Relaxed point defects in Ti8Ru13Ge7 (R3m)

Each is one defect in a periodic cell, named by the atoms that it adds and removes. Nearby atoms may have rearranged, and its site needn't be the most stable one. Unless it was free, the lattice is the bulk crystal's, which may come from another functional.

One Ti vacancy (Ge56Ru104Ti63, net moment 10.5 μB), relaxed in r2SCAN:
223
Lattice="8.5627 0 0 -4.2814 7.4155 0 17.1255 -9.8874 49.0425" pbc="T T T"
Ge 0 2.584 0.742
Ge -2.044 6.124 0.742
Ge 2.044 6.124 0.742
Ti 8.563 0 0.94
Ge 4.281 2.472 0.855
Ru 2.171 1.254 1.771
Ru 6.391 1.254 1.771
Ru 0 4.944 1.753
Ru 4.281 4.908 1.771
Ti 4.281 -0.063 2.703
Ti 2.086 3.739 2.703
Ti 6.476 3.739 2.703
Ti 0 1.7 3.253
Ti -2.809 6.566 3.253
Ti 2.809 6.566 3.253
Ti 4.281 2.472 3.509
Ge 0 4.944 4.374
Ge 2.216 1.28 4.593
Ge 6.346 1.28 4.593
Ge 4.281 4.856 4.593
Ru 4.281 -0.007 5.35
Ru 8.563 0 5.418
Ru 2.134 3.711 5.35
Ru 6.428 3.711 5.35
Ti 6.42 -1.237 6.198
Ti 10.705 -1.237 6.198
Ti 8.563 2.474 6.198
Ti 4.281 2.472 6.271
Ru 0 4.944 7.081
Ru 2.142 1.237 7.162
Ru 6.42 1.237 7.162
Ru 4.281 4.942 7.162
Ge 4.281 -0.013 7.983
Ge 8.563 0 8.01
Ge 2.129 3.714 7.983
Ge 6.433 3.714 7.983
Ru 6.42 -1.237 8.844
Ru 10.706 -1.237 8.844
Ru 8.563 2.475 8.844
Ru 4.281 2.472 8.874
Ti 2.143 1.237 9.731
Ti 6.419 1.237 9.731
Ti 0 4.944 9.697
Ti 4.281 4.941 9.731
Ru 4.281 -0.003 10.601
Ru 8.563 0 10.604
Ru 2.138 3.709 10.601
Ru 6.425 3.709 10.601
Ge 6.419 -1.237 11.463
Ge 10.706 -1.237 11.463
Ge 4.281 2.472 11.471
Ge 8.563 2.475 11.463
Ru 8.563 -2.47 12.347
Ru 12.844 -2.472 12.339
Ru 6.423 1.235 12.347
Ru 10.702 1.235 12.347
Ti 4.281 -0.002 13.207
Ti 8.563 0 13.21
Ti 2.139 3.709 13.207
Ti 6.423 3.709 13.207
Ru 6.422 -1.236 14.084
Ru 10.703 -1.236 14.084
Ru 4.281 2.472 14.084
Ru 8.563 2.472 14.084
Ge 12.844 -2.472 14.948
Ge 8.563 -2.472 14.952
Ge 6.422 1.236 14.952
Ge 10.704 1.236 14.952
Ru 4.281 0 15.826
Ru 8.563 0 15.826
Ru 2.14 3.708 15.826
Ru 6.422 3.708 15.826
Ti 6.422 -1.236 16.692
Ti 10.704 -1.236 16.692
Ti 4.281 2.472 16.692
Ti 8.563 2.472 16.692
Ru 8.563 -2.472 17.566
Ru 12.844 -2.472 17.565
Ru 6.422 1.236 17.566
Ru 10.703 1.236 17.566
Ge 10.703 -3.708 18.434
Ge 14.985 -3.708 18.434
Ge 8.563 0 18.435
Ge 12.844 0 18.434
Ru 6.422 -1.236 19.308
Ru 10.703 -1.236 19.308
Ru 4.281 2.472 19.308
Ru 8.563 2.472 19.308
Ti 8.563 -2.472 20.176
Ti 12.844 -2.472 20.176
Ti 6.422 1.236 20.176
Ti 10.703 1.236 20.176
Ru 10.703 -3.708 21.048
Ru 14.985 -3.708 21.048
Ru 8.563 0 21.048
Ru 12.844 0 21.048
Ge 6.422 -1.236 21.918
Ge 10.703 -1.236 21.918
Ge 4.281 2.472 21.918
Ge 8.563 2.472 21.918
Ru 8.563 -2.472 22.79
Ru 12.844 -2.472 22.79
Ru 6.422 1.236 22.79
Ru 10.703 1.236 22.79
Ti 10.703 -3.708 23.66
Ti 14.985 -3.708 23.66
Ti 8.563 0 23.66
Ti 12.844 0 23.66
Ru 12.844 -4.944 24.53
Ru 17.125 -4.944 24.53
Ru 10.703 -1.236 24.53
Ru 14.985 -1.236 24.53
Ge 8.563 -2.472 25.402
Ge 12.844 -2.472 25.402
Ge 6.422 1.236 25.402
Ge 10.703 1.236 25.402
Ru 10.703 -3.708 26.272
Ru 14.985 -3.708 26.272
Ru 8.563 0 26.272
Ru 12.844 0 26.272
Ti 12.844 -4.944 27.145
Ti 17.125 -4.944 27.145
Ti 10.703 -1.236 27.145
Ti 14.985 -1.236 27.145
Ru 8.563 -2.472 28.012
Ru 12.844 -2.472 28.012
Ru 6.422 1.236 28.012
Ru 10.703 1.236 28.012
Ge 10.703 -3.708 28.886
Ge 14.985 -3.708 28.886
Ge 8.563 0 28.886
Ge 12.844 0 28.886
Ru 12.844 -4.944 29.754
Ru 17.125 -4.944 29.754
Ru 10.703 -1.236 29.754
Ru 14.985 -1.236 29.754
Ti 8.563 -2.472 30.629
Ti 12.844 -2.472 30.629
Ti 6.422 1.236 30.629
Ti 10.703 1.236 30.629
Ru 10.703 -3.708 31.494
Ru 14.985 -3.708 31.494
Ru 8.563 0 31.494
Ru 12.844 0 31.494
Ge 12.844 -4.944 32.37
Ge 17.125 -4.944 32.37
Ge 10.703 -1.236 32.37
Ge 14.985 -1.236 32.37
Ru 14.985 -6.18 33.236
Ru 19.266 -6.18 33.236
Ru 12.844 -2.472 33.236
Ru 17.125 -2.472 33.236
Ti 10.703 -3.708 34.113
Ti 14.985 -3.708 34.113
Ti 8.563 0 34.113
Ti 12.844 0 34.113
Ru 12.844 -4.944 34.976
Ru 17.125 -4.944 34.976
Ru 10.704 -1.236 34.976
Ru 14.985 -1.236 34.976
Ge 14.985 -6.18 35.854
Ge 19.266 -6.18 35.854
Ge 12.844 -2.472 35.854
Ge 17.125 -2.472 35.854
Ru 10.703 -3.708 36.718
Ru 14.985 -3.708 36.718
Ru 8.563 0 36.718
Ru 12.844 0 36.718
Ti 12.844 -4.944 37.598
Ti 17.125 -4.944 37.597
Ti 10.703 -1.236 37.598
Ti 14.985 -1.236 37.598
Ru 14.984 -6.18 38.458
Ru 19.266 -6.18 38.458
Ru 12.844 -2.472 38.459
Ru 17.125 -2.471 38.458
Ge 17.125 -7.416 39.338
Ge 21.407 -7.416 39.34
Ge 14.985 -3.708 39.338
Ge 19.266 -3.708 39.338
Ru 12.844 -4.943 40.2
Ru 17.125 -4.944 40.199
Ru 10.704 -1.236 40.2
Ru 14.984 -1.236 40.2
Ti 14.984 -6.18 41.082
Ti 19.267 -6.18 41.082
Ti 12.844 -2.472 41.087
Ti 17.125 -2.471 41.082
Ru 17.125 -7.415 41.94
Ru 21.407 -7.416 41.942
Ru 14.986 -3.708 41.94
Ru 19.265 -3.708 41.94
Ge 12.844 -4.944 42.821
Ge 17.125 -4.944 42.816
Ge 10.703 -1.236 42.821
Ge 14.985 -1.236 42.821
Ru 14.981 -6.182 43.683
Ru 19.27 -6.182 43.683
Ru 12.844 -2.472 43.69
Ru 17.125 -2.468 43.683
Ti 17.125 -7.416 44.567
Ti 21.407 -7.416 44.587
Ti 14.984 -3.707 44.567
Ti 19.267 -3.707 44.567
Ru 19.252 -8.66 45.416
Ru 23.562 -8.66 45.416
Ru 17.125 -4.944 45.404
Ru 21.407 -4.927 45.416
Ge 14.968 -6.19 46.289
Ge 19.283 -6.19 46.289
Ge 17.125 -2.452 46.289
Ge 12.844 -2.472 46.358
Ru 17.125 -7.4 47.186
Ru 21.407 -7.416 47.211
Ru 14.998 -3.716 47.186
Ru 19.253 -3.716 47.186
Ti 17.125 -4.944 48.027
Ti 19.19 -8.695 48.062
Ti 23.623 -8.695 48.062
Ti 21.407 -4.856 48.062
Ti 21.407 -9.821 48.971
Ti 19.324 -6.213 48.971
Ti 23.49 -6.213 48.971
